Relaxed crystal structures

Co2FeGe (Cmcm), relaxed in r2SCAN:
{"group": "Cmcm", "cell": {"a": 5.646, "b": 8.19, "c": 4.043}, "sites": [["Ge", "4c", 0, 0.3616, 0.25], ["Fe", "4c", 0, 0.8741, 0.25], ["Co", "8g", 0.251, 0.1196, 0.25]]}

FeCo2B (Cmcm), relaxed in r2SCAN:
{"group": "Cmcm", "cell": {"a": 2.807, "b": 8.394, "c": 6.443}, "sites": [["Co", "8f", 0, 0.1412, 0.0548], ["Fe", "4c", 0, 0.4433, 0.25], ["B", "4c", 0, 0.7393, 0.25]]}

MgFeCo2 (R-3m), relaxed in r2SCAN:
{"group": "R-3m", "cell": {"a": 4.863, "c": 23.505}, "sites": [["Mg", "3a", 0, 0, 0], ["Mg", "6c", 0, 0, 0.1427], ["Fe", "3b", 0, 0, 0.5], ["Fe", "6c", 0, 0, 0.3357], ["Co", "18h", 0.5037, 0.4963, 0.0838]]}

MgFeCo2 (R3m), relaxed in r2SCAN:
{"group": "R3m", "cell": {"a": 4.837, "c": 23.835}, "sites": [["Mg", "3a", 0, 0, 0], ["Mg", "3a", 0, 0, 0.147], ["Mg", "3a", 0, 0, 0.8577], ["Co", "3a", 0, 0, 0.4995], ["Co", "3a", 0, 0, 0.3334], ["Co", "3a", 0, 0, 0.6653], ["Fe", "9b", 0.5014, 0.4986, 0.0839], ["Co", "9b", 0.4993, 0.5007, 0.9168]]}

HfFeCo2 (P4/mmm), relaxed in r2SCAN:
{"group": "P4/mmm", "cell": {"a": 4.23, "c": 3.052}, "sites": [["Hf", "1a", 0, 0, 0], ["Fe", "1c", 0.5, 0.5, 0], ["Co", "2e", 0, 0.5, 0.5]]}
